Relaxed structures from a DFT study of the Σ27 (552)[1-10] symmetric tilt grain boundary in CsCl-type RhAl

They can include metastable forms and reference structures, such as a clean host or a free molecule. Learned potentials proposed many of the starting structures, and made any amorphous part.

One form of the boundary (62 Al and 62 Rh atoms), relaxed in r2SCAN:
124
Lattice="4.2123 0 0 0 15.477 0 0 0 26.0183" pbc="T T T"
Al 2.106 2.863 0.005
Rh 2.106 10.588 0.029
Rh 0 1.423 0.399
Al 0 9.165 0.429
Rh 2.106 7.727 0.843
Al 2.106 15.47 0.818
Rh 0 14.031 1.232
Al 0 6.283 1.265
Rh 2.106 4.871 1.642
Al 2.106 12.599 1.649
Al 0 3.433 2.042
Rh 0 11.161 2.03
Rh 2.106 1.997 2.412
Al 2.106 9.747 2.48
Al 0 0.587 2.808
Rh 0 8.318 2.858
Rh 2.106 14.642 3.244
Al 2.106 6.875 3.321
Al 0 13.184 3.648
Rh 0 5.418 3.654
Rh 2.106 11.75 4.013
Al 2.106 3.977 4.115
Rh 0 2.56 4.417
Al 0 10.3 4.543
Al 2.106 1.278 5.009
Rh 2.106 8.968 4.98
Al 0 7.531 5.208
Rh 0 15.275 5.199
Rh 2.106 5.979 5.619
Al 2.106 13.703 5.651
Rh 0 12.258 5.962
Al 0 4.409 6.051
Rh 2.106 0.239 7.338
Al 0 1.802 7.264
Rh 0 6.527 7.325
Al 2.106 7.969 7.339
Rh 0 9.564 7.327
Al 2.106 11.132 7.277
Al 0 14.259 7.326
Rh 2.106 3.213 8.12
Al 0 4.541 8.699
Rh 0 12.242 8.685
Al 2.106 13.671 9.003
Rh 2.106 6.041 9.081
Al 0 7.559 9.45
Rh 0 15.241 9.462
Al 2.106 1.223 9.679
Rh 2.106 8.972 9.71
Al 0 10.311 10.135
Rh 0 2.572 10.2
Al 2.106 4.013 10.57
Rh 2.106 11.752 10.66
Al 0 13.18 11.006
Rh 0 5.465 11.061
Al 2.106 6.915 11.383
Rh 2.106 14.652 11.406
Al 0 0.6 11.834
Rh 0 8.343 11.832
Rh 2.106 2.021 12.216
Al 2.106 9.763 12.207
Al 0 3.455 12.611
Rh 0 11.175 12.644
Rh 2.106 4.889 13.038
Al 2.106 12.614 13.014
Al 0 6.312 13.439
Rh 0 14.054 13.408
Al 2.106 0.007 13.827
Rh 2.106 7.75 13.852
Rh 0 1.446 14.241
Al 0 9.194 14.274
Al 2.106 2.878 14.658
Rh 2.106 10.606 14.651
Rh 0 4.316 15.04
Al 0 12.044 15.052
Rh 2.106 13.48 15.421
Al 2.106 5.73 15.489
Al 0 14.89 15.817
Rh 0 7.159 15.867
Rh 2.106 0.834 16.253
Al 2.106 8.602 16.33
Al 0 2.293 16.657
Rh 0 10.059 16.663
Rh 2.106 3.727 17.022
Al 2.106 11.5 17.124
Rh 0 12.917 17.426
Al 0 5.177 17.552
Rh 2.106 6.509 17.989
Al 2.106 14.199 18.018
Rh 0 0.202 18.208
Al 0 7.946 18.217
Rh 2.106 9.498 18.629
Al 2.106 1.774 18.66
Rh 0 3.219 18.971
Al 0 11.068 19.06
Al 0 1.218 20.335
Al 2.106 4.345 20.286
Rh 0 5.913 20.336
Al 2.106 7.508 20.348
Rh 0 8.95 20.334
Al 0 13.675 20.273
Rh 2.106 15.237 20.348
Rh 2.106 12.264 21.129
Rh 0 3.235 21.695
Al 0 10.936 21.708
Al 2.106 1.806 22.012
Rh 2.106 9.436 22.09
Rh 0 0.236 22.471
Al 0 7.918 22.459
Rh 2.106 6.505 22.719
Al 2.106 14.254 22.688
Al 0 5.166 23.144
Rh 0 12.905 23.209
Al 2.106 11.464 23.579
Rh 2.106 3.725 23.669
Al 0 2.297 24.015
Rh 0 10.012 24.071
Rh 2.106 0.825 24.415
Al 2.106 8.562 24.392
Rh 0 7.134 24.841
Al 0 14.877 24.843
Al 2.106 5.714 25.216
Rh 2.106 13.456 25.225
Al 0 12.022 25.62
Rh 0 4.302 25.653

One form of the boundary (62 Al and 62 Rh atoms), relaxed in r2SCAN:
124
Lattice="4.2123 0 0 0 15.477 0 0 0 26.0838" pbc="T T T"
Al 3.159 0.419 0.395
Rh 3.159 8.14 0.37
Al 1.053 6.701 0.802
Rh 1.053 14.449 0.78
Rh 3.159 5.278 1.19
Al 3.159 13.039 1.22
Al 1.053 3.845 1.64
Rh 1.053 11.615 1.624
Rh 3.159 2.433 1.986
Al 3.159 10.181 2.007
Rh 1.053 8.738 2.327
Al 1.053 1.007 2.375
Al 3.159 7.26 2.83
Rh 3.159 15.017 2.758
Rh 1.053 5.852 3.251
Al 1.053 13.596 3.306
Al 3.159 4.481 3.692
Rh 3.159 12.212 3.672
Rh 1.053 2.994 3.998
Al 1.053 10.746 4.081
Rh 3.159 9.309 4.312
Al 3.159 1.502 4.427
Rh 1.053 0.105 4.654
Al 1.053 7.96 4.657
Rh 3.159 6.614 5.318
Al 3.159 14.271 5.744
Rh 3.159 3.455 5.914
Al 1.053 4.851 5.945
Al 3.159 11.153 5.892
Rh 1.053 12.662 5.905
Al 1.053 7.471 7.095
Rh 1.053 15.385 7.158
Al 3.159 1.337 7.306
Rh 3.159 9.027 7.312
Al 1.053 10.486 7.648
Rh 1.053 2.816 7.796
Rh 3.159 11.971 8.143
Al 3.159 4.255 8.202
Al 1.053 13.376 8.493
Rh 1.053 5.608 8.665
Al 3.159 7.022 8.936
Rh 3.159 14.79 9.045
Al 1.053 0.781 9.414
Rh 1.053 8.481 9.383
Al 3.159 9.918 9.697
Rh 3.159 2.183 9.812
Al 1.053 3.585 10.188
Rh 1.053 11.35 10.154
Al 3.159 12.793 10.576
Rh 3.159 5.031 10.654
Al 1.053 6.476 11.012
Rh 1.053 14.197 11.016
Al 3.159 0.159 11.398
Rh 3.159 7.923 11.398
Rh 1.053 1.595 11.83
Al 1.053 9.345 11.792
Al 3.159 3.019 12.22
Rh 3.159 10.773 12.19
Al 1.053 12.203 12.61
Rh 1.053 4.45 12.651
Al 3.159 5.895 13.011
Rh 3.159 13.621 13.014
Rh 1.053 7.337 13.412
Al 1.053 15.058 13.437
Rh 3.159 1.028 13.822
Al 3.159 8.776 13.843
Rh 1.053 10.199 14.232
Al 1.053 2.438 14.261
Rh 3.159 3.862 14.666
Al 3.159 11.632 14.682
Al 1.053 5.296 15.049
Rh 1.053 13.044 15.028
Rh 3.159 6.739 15.369
Al 3.159 14.47 15.417
Rh 1.053 0.46 15.8
Al 1.053 8.217 15.872
Al 3.159 1.881 16.348
Rh 3.159 9.625 16.293
Rh 1.053 3.265 16.714
Al 1.053 10.996 16.734
Rh 3.159 12.483 17.04
Al 3.159 4.731 17.122
Rh 1.053 6.168 17.354
Al 1.053 13.975 17.469
Al 3.159 7.516 17.699
Rh 3.159 15.372 17.695
Rh 1.053 8.863 18.36
Al 1.053 1.206 18.786
Rh 3.159 2.815 18.947
Al 1.053 4.324 18.934
Al 3.159 10.626 18.987
Rh 1.053 12.022 18.956
Al 3.159 8.006 20.137
Rh 3.159 0.092 20.2
Al 1.053 14.14 20.348
Rh 1.053 6.45 20.354
Al 3.159 4.991 20.69
Rh 3.159 12.661 20.838
Rh 1.053 3.506 21.185
Al 1.053 11.222 21.243
Al 3.159 2.101 21.535
Rh 3.159 9.869 21.707
Al 1.053 8.455 21.978
Rh 1.053 0.687 22.087
Rh 3.159 6.996 22.424
Al 3.159 14.696 22.456
Al 1.053 5.559 22.739
Rh 1.053 13.294 22.854
Rh 3.159 4.127 23.196
Al 3.159 11.892 23.23
Al 1.053 2.684 23.618
Rh 1.053 10.446 23.696
Rh 3.159 1.28 24.058
Al 3.159 9.001 24.054
Rh 1.053 7.554 24.439
Al 1.053 15.318 24.44
Al 3.159 6.132 24.834
Rh 3.159 13.882 24.872
Rh 1.053 4.704 25.232
Al 1.053 12.458 25.262
Al 3.159 3.274 25.652
Rh 3.159 11.027 25.693
Rh 1.053 1.856 26.056
Al 1.053 9.582 26.053

One form of the boundary (124 Al and 124 Rh atoms), relaxed in r2SCAN:
248
Lattice="8.4246 0 0 0 15.477 0 0 0 26.115" pbc="T T T"
Al 3.138 7.443 0.353
Al 7.362 7.449 0.364
Rh 3.141 15.186 0.357
Rh 7.342 15.187 0.359
Al 1.025 13.773 0.716
Rh 1.038 5.996 0.775
Rh 5.25 6.008 0.799
Al 5.249 13.77 0.755
Rh 3.129 12.336 1.099
Rh 7.362 12.335 1.135
Al 3.132 4.566 1.19
Al 7.364 4.571 1.195
Al 1.027 10.905 1.547
Al 5.258 10.91 1.549
Rh 1.039 3.141 1.607
Rh 5.239 3.14 1.641
Rh 3.144 9.468 1.943
Al 3.131 1.707 1.984
Al 7.354 1.701 2.027
Rh 7.357 9.48 1.965
Rh 1.032 0.288 2.366
Rh 5.238 0.289 2.4
Al 1.032 8.025 2.376
Al 5.256 8.035 2.389
Rh 3.142 6.571 2.763
Rh 7.357 6.58 2.77
Al 3.142 14.34 2.777
Al 7.349 14.342 2.82
Rh 5.259 12.908 3.144
Al 1.033 5.154 3.209
Al 5.248 5.156 3.221
Rh 1.03 12.918 3.162
Al 3.147 11.502 3.487
Rh 3.133 3.713 3.642
Rh 7.352 3.738 3.642
Al 7.356 11.511 3.651
Rh 1.037 10.064 3.951
Rh 5.258 10.069 3.958
Al 1.016 2.286 4.078
Al 5.249 2.287 4.093
Al 3.144 8.615 4.32
Rh 3.126 0.865 4.383
Rh 7.345 0.864 4.405
Al 7.359 8.636 4.361
Rh 1.035 7.154 4.725
Rh 5.253 7.151 4.729
Al 0.995 14.9 4.836
Al 5.275 14.896 4.89
Rh 3.142 13.469 5.144
Al 3.138 5.675 5.249
Al 7.354 5.724 5.293
Rh 7.382 13.509 5.269
Al 1.029 12.135 5.647
Rh 1.029 4.342 5.67
Rh 5.247 4.342 5.671
Al 5.279 12.16 5.656
Rh 3.155 10.692 5.816
Rh 7.365 10.653 6.014
Al 3.127 2.817 6.145
Al 7.337 2.838 6.119
Rh 0.958 1.364 6.444
Rh 5.238 1.409 6.445
Al 0.98 9.127 6.38
Al 5.322 9.124 6.374
Rh 3.147 7.678 6.577
Rh 7.36 7.71 6.635
Al 2.991 15.403 6.669
Rh 5.198 14.223 7.344
Al 7.375 0.298 7.898
Al 1.044 3.396 7.897
Al 5.274 3.397 7.902
Rh 3.159 4.903 7.899
Rh 7.371 4.931 7.899
Al 1.074 6.52 7.899
Al 5.245 6.522 7.899
Al 3.158 9.692 7.899
Rh 1.093 11.15 7.9
Rh 5.225 11.149 7.898
Al 3.157 12.676 7.901
Al 7.373 12.665 7.898
Rh 1.118 14.222 8.467
Al 3.321 15.406 9.13
Rh 3.17 7.678 9.222
Rh 7.385 7.711 9.163
Rh 1.079 1.41 9.358
Rh 5.361 1.363 9.351
Al 0.997 9.124 9.427
Al 5.339 9.127 9.416
Al 3.188 2.818 9.656
Al 7.407 2.839 9.678
Rh 7.379 10.653 9.785
Rh 3.164 10.693 9.982
Rh 1.074 4.342 10.13
Rh 5.286 4.344 10.126
Al 5.29 12.136 10.146
Al 1.041 12.159 10.148
Al 7.392 5.725 10.504
Rh 7.362 13.511 10.525
Al 3.176 5.676 10.551
Rh 3.176 13.47 10.657
Al 1.046 14.899 10.919
Al 5.324 14.9 10.953
Rh 1.065 7.152 11.074
Rh 5.283 7.155 11.068
Rh 3.19 0.866 11.416
Rh 7.402 0.866 11.395
Al 7.386 8.637 11.437
Al 3.172 8.616 11.478
Al 1.069 2.29 11.723
Al 5.303 2.286 11.703
Rh 1.061 10.069 11.844
Rh 5.282 10.066 11.844
Rh 7.394 3.74 12.15
Al 7.39 11.513 12.147
Rh 3.181 3.713 12.164
Al 3.168 11.502 12.311
Al 1.069 5.153 12.589
Al 5.287 5.159 12.577
Rh 5.289 12.917 12.627
Rh 1.06 12.912 12.665
Rh 3.174 6.572 13.035
Rh 7.388 6.581 13.028
Al 3.172 14.343 13.028
Al 7.398 14.341 12.973
Rh 1.082 0.289 13.417
Rh 5.284 0.291 13.415
Al 1.063 8.028 13.421
Al 5.287 8.034 13.41
Al 3.175 1.707 13.813
Al 7.399 1.704 13.774
Rh 7.387 9.481 13.833
Rh 3.175 9.469 13.856
Rh 1.063 3.142 14.192
Rh 5.296 3.141 14.156
Al 5.292 10.911 14.248
Al 1.061 10.906 14.253
Al 3.167 4.567 14.607
Al 7.397 4.572 14.605
Rh 3.185 12.337 14.699
Rh 7.386 12.336 14.665
Rh 1.068 5.997 15.022
Rh 5.28 6.009 15
Al 5.293 13.77 15.041
Al 1.071 13.776 15.084
Al 3.169 7.442 15.447
Al 7.393 7.452 15.434
Rh 7.393 15.188 15.424
Rh 3.186 15.188 15.457
Al 5.282 1.137 15.834
Rh 1.068 8.897 15.828
Rh 5.283 8.906 15.821
Al 1.076 1.135 15.877
Rh 3.166 2.569 16.201
Rh 7.394 2.559 16.219
Al 3.177 10.321 16.279
Al 7.391 10.323 16.266
Al 5.278 3.975 16.544
Al 1.069 3.966 16.709
Rh 1.072 11.739 16.699
Rh 5.291 11.764 16.7
Rh 3.167 5.408 17.016
Rh 7.388 5.413 17.009
Al 7.408 13.191 17.135
Al 3.176 13.19 17.151
Al 1.065 6.841 17.418
Al 5.281 6.862 17.378
Rh 5.299 14.612 17.44
Rh 1.08 14.613 17.462
Rh 3.171 8.326 17.787
Rh 7.39 8.323 17.783
Al 3.15 0.581 17.947
Al 7.43 0.577 17.893
Rh 5.282 2.008 18.201
Rh 1.043 1.968 18.327
Al 5.287 9.802 18.307
Al 1.071 9.753 18.35
Al 3.146 3.317 18.713
Al 7.396 3.342 18.704
Rh 3.178 11.135 18.728
Rh 7.396 11.135 18.727
Rh 5.27 4.785 18.873
Rh 1.06 4.824 19.071
Al 1.087 12.639 19.177
Al 5.298 12.66 19.202
Al 3.103 6.353 19.432
Al 7.444 6.35 19.437
Rh 3.187 14.068 19.503
Rh 7.467 14.113 19.501
Rh 5.278 7.799 19.634
Al 5.433 0.074 19.727
Rh 1.065 7.767 19.693
Rh 3.227 1.254 20.402
Al 1.052 2.812 20.956
Al 5.267 2.801 20.958
Rh 3.2 4.328 20.956
Rh 7.332 4.327 20.958
Al 5.266 5.785 20.957
Al 3.18 8.955 20.957
Al 7.351 8.957 20.957
Rh 1.053 10.546 20.957
Rh 5.266 10.574 20.956
Al 3.151 12.08 20.959
Al 7.381 12.081 20.954
Al 1.05 15.179 20.955
Rh 7.306 1.255 21.524
Al 5.104 0.071 22.187
Rh 1.039 7.766 22.221
Rh 5.255 7.798 22.279
Rh 3.063 14.114 22.408
Rh 7.346 14.067 22.416
Al 3.085 6.35 22.473
Al 7.427 6.352 22.485
Al 1.017 12.638 22.736
Al 5.237 12.659 22.713
Rh 1.045 4.824 22.842
Rh 5.261 4.784 23.04
Al 3.134 3.341 23.204
Al 7.384 3.318 23.206
Rh 3.138 11.133 23.184
Rh 7.351 11.135 23.187
Rh 1.062 1.966 23.582
Al 1.032 9.752 23.562
Al 5.249 9.801 23.609
Rh 5.248 2.007 23.715
Al 3.101 0.577 24.01
Al 7.379 0.578 23.977
Rh 3.142 8.322 24.126
Rh 7.359 8.325 24.132
Al 1.039 6.84 24.495
Al 5.253 6.861 24.535
Rh 1.023 14.611 24.453
Rh 5.235 14.611 24.473
Al 3.122 13.191 24.76
Al 7.356 13.187 24.78
Rh 3.143 5.41 24.901
Rh 7.364 5.408 24.901
Al 1.034 3.964 25.204
Rh 1.03 11.737 25.207
Rh 5.243 11.764 25.222
Al 5.256 3.975 25.369
Al 3.138 10.318 25.635
Al 7.355 10.324 25.647
Rh 3.136 2.56 25.685
Rh 7.365 2.565 25.722
Al 1.027 1.136 26.031
Al 5.253 1.134 26.085
Rh 1.036 8.896 26.086
Rh 5.251 8.905 26.093

One form of the boundary (64 Al and 64 Rh atoms), relaxed in r2SCAN:
128
Lattice="4.2123 0 0 0 15.477 0 0 0 26.9705" pbc="T T T"
Rh 2.106 10.623 0.112
Rh 0 1.463 0.37
Al 0 9.194 0.498
Al 2.106 0.032 0.829
Rh 2.106 7.772 0.878
Al 0 6.333 1.223
Rh 0 14.074 1.298
Rh 2.106 4.908 1.597
Al 2.106 12.628 1.733
Al 0 3.473 1.996
Rh 0 11.208 2.119
Rh 2.106 2.022 2.368
Al 2.106 9.798 2.565
Al 0 0.6 2.835
Rh 0 8.368 2.912
Al 2.106 6.97 3.248
Rh 2.106 14.654 3.3
Rh 0 5.506 3.605
Al 0 13.215 3.772
Al 2.106 4.037 3.969
Rh 2.106 11.799 4.129
Rh 0 2.578 4.341
Al 0 10.36 4.643
Al 2.106 1.118 4.88
Rh 2.106 8.956 4.981
Rh 0 15.27 5.334
Al 0 7.608 5.383
Rh 2.106 6.104 5.532
Al 2.106 13.765 5.818
Al 0 4.513 5.957
Rh 0 12.338 6.139
Rh 2.106 3.077 6.247
Rh 0 9.615 7.092
Al 2.106 11.23 7.445
Rh 2.106 0.363 7.591
Al 0 1.97 7.592
Al 2.106 5.061 7.598
Rh 0 6.511 7.6
Al 2.106 8.15 7.602
Al 0 14.335 7.583
Rh 2.106 3.064 8.935
Rh 0 12.238 8.963
Al 0 4.498 9.232
Al 2.106 13.668 9.327
Rh 2.106 6.085 9.67
Al 0 7.572 9.833
Rh 0 15.214 9.83
Al 2.106 1.068 10.271
Rh 2.106 8.882 10.301
Al 0 10.297 10.504
Rh 0 2.534 10.828
Rh 2.106 11.723 11.031
Al 2.106 3.998 11.217
Al 0 13.137 11.358
Rh 0 5.456 11.595
Rh 2.106 14.59 11.847
Al 2.106 6.918 11.977
Al 0 0.539 12.316
Rh 0 8.306 12.329
Al 2.106 9.74 12.653
Rh 2.106 1.966 12.791
Rh 0 11.154 13.062
Al 0 3.418 13.176
Al 2.106 12.57 13.425
Rh 2.106 4.854 13.598
Rh 0 14.014 13.855
Al 0 6.283 13.983
Al 2.106 15.445 14.315
Rh 2.106 7.705 14.363
Al 0 9.144 14.708
Rh 0 1.403 14.783
Rh 2.106 10.569 15.082
Al 2.106 2.849 15.218
Al 0 12.004 15.481
Rh 0 4.269 15.604
Rh 2.106 13.455 15.853
Al 2.106 5.679 16.05
Al 0 14.877 16.32
Rh 0 7.109 16.397
Al 2.106 8.507 16.734
Rh 2.106 0.823 16.785
Rh 0 9.971 17.091
Al 0 2.262 17.257
Al 2.106 11.44 17.454
Rh 2.106 3.678 17.614
Rh 0 12.899 17.826
Al 0 5.117 18.128
Al 2.106 14.359 18.365
Rh 2.106 6.521 18.466
Rh 0 0.207 18.819
Al 0 7.869 18.869
Rh 2.106 9.373 19.017
Al 2.106 1.712 19.303
Al 0 10.964 19.442
Rh 0 3.139 19.624
Rh 2.106 12.4 19.732
Rh 0 5.862 20.578
Al 2.106 4.247 20.931
Al 0 1.142 21.068
Al 2.106 7.327 21.087
Rh 0 8.966 21.085
Al 2.106 10.416 21.083
Al 0 13.507 21.077
Rh 2.106 15.114 21.076
Rh 0 3.239 22.448
Rh 2.106 12.413 22.421
Al 0 10.979 22.717
Al 2.106 1.809 22.812
Rh 2.106 9.392 23.155
Rh 0 0.263 23.315
Al 0 7.905 23.318
Rh 2.106 6.595 23.786
Al 2.106 14.409 23.757
Al 0 5.18 23.99
Rh 0 12.943 24.313
Rh 2.106 3.754 24.516
Al 2.106 11.479 24.702
Al 0 2.34 24.843
Rh 0 10.021 25.08
Rh 2.106 0.887 25.333
Al 2.106 8.559 25.462
Rh 0 7.171 25.814
Al 0 14.938 25.802
Al 2.106 5.737 26.138
Rh 2.106 13.511 26.276
Rh 0 4.323 26.547
Al 0 12.059 26.661
Al 2.106 2.907 26.91

The cleaved cell (62 Al and 62 Rh atoms), relaxed in r2SCAN:
124
Lattice="4.2123 0 0 0 15.477 0 0 0 39.0183" pbc="T T F"
Al 0 14.559 6.318
Rh 2.107 0.368 6.708
Al 0 1.881 6.919
Rh 2.107 3.201 7.493
Al 0 4.652 7.681
Rh 0 12.536 7.804
Al 2.107 13.761 8.136
Rh 2.107 6.01 8.272
Al 0 7.464 8.495
Rh 0 15.292 8.675
Al 2.107 1.225 9.019
Rh 2.107 8.86 9.038
Al 0 10.329 9.196
Rh 0 2.622 9.471
Al 2.107 4.057 9.806
Rh 2.107 11.734 9.753
Al 0 13.183 10.149
Rh 0 5.462 10.251
Al 2.107 6.908 10.579
Rh 2.107 14.653 10.603
Al 0 0.616 11.04
Rh 0 8.326 11.031
Al 2.107 9.758 11.349
Rh 2.107 2.044 11.468
Al 0 3.477 11.843
Rh 0 11.177 11.79
Al 2.107 12.6 12.144
Rh 2.107 4.903 12.255
Al 0 6.331 12.617
Rh 0 14.051 12.591
Al 2.107 0.004 13.019
Rh 2.107 7.753 13.053
Al 0 9.195 13.426
Rh 0 1.449 13.458
Rh 2.107 10.611 13.813
Al 2.107 2.886 13.88
Al 0 12.044 14.206
Rh 0 4.332 14.253
Rh 2.107 13.478 14.593
Al 2.107 5.746 14.69
Al 0 14.889 15.003
Rh 0 7.168 15.065
Rh 2.107 0.834 15.455
Al 2.107 8.614 15.504
Rh 0 10.068 15.833
Al 0 2.298 15.865
Rh 2.107 3.74 16.231
Al 2.107 11.504 16.287
Rh 0 12.918 16.6
Al 0 5.189 16.763
Rh 2.107 6.527 17.185
Al 2.107 14.202 17.197
Rh 0 0.199 17.408
Al 0 7.967 17.399
Rh 2.107 9.511 17.808
Al 2.107 1.776 17.855
Rh 0 3.227 18.18
Al 0 11.069 18.238
Al 0 1.218 19.532
Al 2.107 4.342 19.515
Rh 0 5.908 19.54
Al 2.107 7.512 19.537
Rh 0 8.95 19.521
Al 0 13.674 19.462
Rh 2.107 15.233 19.539
Rh 2.107 12.251 20.301
Rh 0 3.228 20.902
Al 0 10.929 20.892
Al 2.107 1.794 21.217
Rh 2.107 9.423 21.282
Al 0 7.897 21.64
Rh 0 0.231 21.667
Rh 2.107 6.485 21.904
Al 2.107 14.245 21.872
Al 0 5.146 22.361
Rh 0 12.898 22.386
Al 2.107 11.456 22.755
Rh 2.107 3.708 22.877
Al 0 2.281 23.232
Rh 0 9.998 23.253
Rh 2.107 0.812 23.62
Al 2.107 8.541 23.577
Rh 0 7.113 24.022
Al 0 14.87 24.041
Al 2.107 5.687 24.423
Rh 2.107 13.446 24.397
Al 0 12.016 24.796
Rh 0 4.277 24.87
Al 2.107 2.837 25.243
Rh 2.107 10.578 25.219
Rh 0 1.403 25.64
Al 0 9.146 25.635
Rh 2.107 7.702 26.029
Al 2.107 15.456 26.05
Rh 0 14.015 26.429
Al 0 6.261 26.47
Al 2.107 12.597 26.832
Rh 2.107 4.834 26.869
Rh 0 11.163 27.225
Al 0 3.392 27.309
Al 2.107 9.735 27.643
Rh 2.107 1.97 27.652
Rh 0 8.29 28.035
Al 0 0.548 28.102
Rh 2.107 14.594 28.427
Al 2.107 6.837 28.499
Rh 0 5.403 28.849
Al 0 13.191 28.89
Rh 2.107 11.75 29.21
Al 2.107 3.922 29.43
Rh 0 2.547 29.686
Al 0 10.337 29.676
Rh 2.107 8.907 30.015
Al 2.107 1.15 30.239
Rh 0 15.169 30.414
Al 0 7.452 30.467
Rh 2.107 5.978 30.83
Al 2.107 13.784 30.958
Rh 0 12.319 31.195
Al 0 4.585 31.293
Al 2.107 10.923 31.719
Rh 0 9.479 31.984
Al 2.107 7.971 32.489
Rh 0 6.64 32.7

The cleaved cell (62 Al and 62 Rh atoms), relaxed in r2SCAN:
124
Lattice="4.2123 0 0 0 15.477 0 0 0 39.0183" pbc="T T F"
Rh 0 6.747 7.086
Al 0 14.379 7.072
Al 2.107 8.042 7.359
Rh 2.107 0.309 7.458
Al 0 1.787 7.69
Rh 0 9.539 7.857
Al 2.107 10.967 8.045
Rh 2.107 3.185 8.224
Al 0 4.642 8.422
Rh 0 12.354 8.591
Al 2.107 13.722 8.837
Rh 2.107 6.026 8.991
Al 0 7.479 9.359
Rh 0 15.2 9.428
Al 2.107 1.189 9.749
Rh 2.107 8.922 9.82
Rh 0 2.591 10.203
Al 0 10.341 10.169
Al 2.107 4.039 10.538
Rh 2.107 11.768 10.612
Rh 0 5.452 11.001
Al 0 13.181 10.953
Al 2.107 6.883 11.348
Rh 2.107 14.636 11.378
Al 0 0.598 11.79
Rh 0 8.323 11.823
Rh 2.107 2.026 12.209
Al 2.107 9.76 12.205
Al 0 3.461 12.594
Rh 0 11.185 12.619
Rh 2.107 4.884 13.011
Al 2.107 12.622 12.997
Al 0 6.308 13.396
Rh 0 14.054 13.383
Al 2.107 0.006 13.794
Rh 2.107 7.739 13.835
Rh 0 1.444 14.217
Al 0 9.184 14.242
Al 2.107 2.875 14.643
Rh 2.107 10.609 14.63
Rh 0 4.318 15.016
Al 0 12.049 15.031
Rh 2.107 13.484 15.4
Al 2.107 5.73 15.464
Rh 0 7.157 15.845
Al 0 14.895 15.794
Rh 2.107 0.835 16.232
Al 2.107 8.599 16.303
Al 0 2.294 16.638
Rh 0 10.063 16.636
Rh 2.107 3.73 16.999
Al 2.107 11.506 17.106
Rh 0 12.922 17.403
Al 0 5.178 17.532
Rh 2.107 6.513 17.964
Al 2.107 14.201 18.004
Rh 0 0.205 18.191
Al 0 7.948 18.192
Al 2.107 1.78 18.64
Rh 2.107 9.501 18.6
Rh 0 3.224 18.955
Al 0 11.072 19.038
Al 0 1.22 20.318
Al 2.107 4.341 20.307
Rh 0 5.91 20.307
Al 2.107 7.512 20.322
Rh 0 8.952 20.307
Al 0 13.678 20.27
Rh 2.107 15.236 20.331
Rh 2.107 12.259 21.103
Rh 0 3.231 21.68
Al 0 10.933 21.689
Al 2.107 1.794 22.004
Rh 2.107 9.434 22.068
Al 0 7.912 22.427
Rh 0 0.231 22.452
Rh 2.107 6.496 22.681
Al 2.107 14.247 22.676
Al 0 5.157 23.131
Rh 0 12.899 23.187
Rh 2.107 3.718 23.65
Al 2.107 11.46 23.562
Al 0 2.285 24.008
Rh 0 10.006 24.047
Rh 2.107 0.816 24.401
Al 2.107 8.556 24.366
Rh 0 7.124 24.796
Al 0 14.867 24.832
Al 2.107 5.702 25.197
Rh 2.107 13.446 25.206
Rh 0 4.29 25.636
Al 0 12.014 25.611
Al 2.107 2.851 26.015
Rh 2.107 10.579 26.022
Rh 0 1.41 26.408
Al 0 9.156 26.437
Rh 2.107 7.715 26.805
Al 2.107 15.461 26.83
Al 0 6.288 27.233
Rh 0 14.02 27.225
Rh 2.107 4.86 27.64
Al 2.107 12.578 27.674
Rh 0 11.151 28.028
Al 0 3.408 28.061
Rh 2.107 1.992 28.413
Al 2.107 9.734 28.484
Rh 0 8.285 28.821
Al 0 0.566 28.859
Rh 2.107 14.621 29.215
Al 2.107 6.881 29.269
Rh 0 5.422 29.598
Al 0 13.174 29.673
Rh 2.107 11.721 30.035
Al 2.107 3.946 30.169
Rh 0 2.574 30.434
Al 0 10.336 30.597
Rh 2.107 8.877 30.799
Al 2.107 1.188 30.981
Rh 0 15.234 31.174
Al 0 7.483 31.335
Rh 2.107 6.003 31.564
Al 2.107 13.74 31.666
Al 0 4.594 31.946
Rh 0 12.441 31.944
